Relaxed point defects in CaY7Ag2Si6GeAs3 (R3m)

Each is one defect in a periodic cell, named by the atoms that it adds and removes. Nearby atoms may have rearranged, and its site needn't be the most stable one. Unless it was free, the lattice is the bulk crystal's, which may come from another functional.

One Y vacancy (Ag8As12Ca4Ge4Si24Y27), relaxed in r2SCAN:
79
Lattice="-8.2276 -4.7502 7.5717 0 9.5005 7.5717 -8.2276 4.7502 -7.5717" pbc="T T T"
Ca -8.193 4.772 -5.413
Ge -12.343 2.376 -3.779
As -6.131 5.923 -3.739
Y -10.28 3.566 -2.176
Y -6.174 3.554 -2.184
Y -8.18 7.12 -2.24
Si -6.216 1.162 -0.154
Si -2.003 1.152 -0.153
Si -10.318 8.289 -0.161
Si -6.116 8.281 -0.162
Si -8.224 11.916 -0.161
Si -14.458 1.148 -0.12
Si -10.243 1.164 -0.136
Si -12.337 4.821 -0.12
Ag -8.224 4.754 -0.055
Si -4.107 4.796 -0.128
Ag -12.354 2.382 -0.002
Ag -4.107 2.367 0.047
Ag -8.216 9.494 0.014
Si -8.23 2.329 0.143
Si -10.323 5.966 0.089
Si -6.118 5.958 0.15
Y -12.375 0.031 2.202
Ca -8.23 0.002 2.155
Y -4.116 0.008 2.185
Y -10.328 3.576 2.202
Y -6.16 3.552 2.187
Y -2.082 3.557 2.183
Ca -12.343 7.084 2.159
Y -8.22 7.135 2.176
Ca -4.111 7.123 2.158
Y -10.276 10.683 2.172
Y -6.175 10.676 2.176
As -10.308 1.201 3.804
As -6.149 1.194 3.804
As -2.074 1.197 3.794
As -12.308 4.723 3.833
Ge -8.218 4.748 3.768
As -4.119 4.723 3.814
As -10.257 8.333 3.796
As -6.201 8.33 3.806
As -8.231 11.841 3.796
Y -14.37 5.899 5.331
Y -10.272 -1.184 5.4
Y -6.183 -1.18 5.417
Y -12.35 2.38 5.432
Y -8.224 2.362 5.4
Y -10.279 5.946 5.387
Y -6.168 5.947 5.388
Y -2.046 5.932 5.37
Y -12.342 9.494 5.396
Y -4.12 9.493 5.388
Y -4.102 2.374 5.453
Y -8.239 9.507 5.467
Si -10.32 3.534 7.443
Si -6.112 3.534 7.419
Si -8.228 7.178 7.418
Ag -12.343 7.121 7.517
Ag -4.109 7.122 7.501
Si -8.227 -2.442 7.635
Ag -8.2 -0.016 7.643
Si -6.113 1.221 7.635
Ag -8.218 4.748 7.618
Si -10.32 1.208 7.694
Si -12.333 4.695 7.721
Si -4.109 4.698 7.698
Si -14.442 8.332 7.661
Si -10.246 8.338 7.715
Si -6.21 8.335 7.702
Si -2.009 8.334 7.698
Y -8.235 2.4 9.755
Y -10.27 5.934 9.759
Y -6.179 5.936 9.757
Ge -8.195 -0.019 11.251
Ge -12.334 7.118 11.34
As -10.263 3.581 11.386
As -6.188 3.573 11.366
As -8.222 7.103 11.376
Y -8.22 4.741 13.024
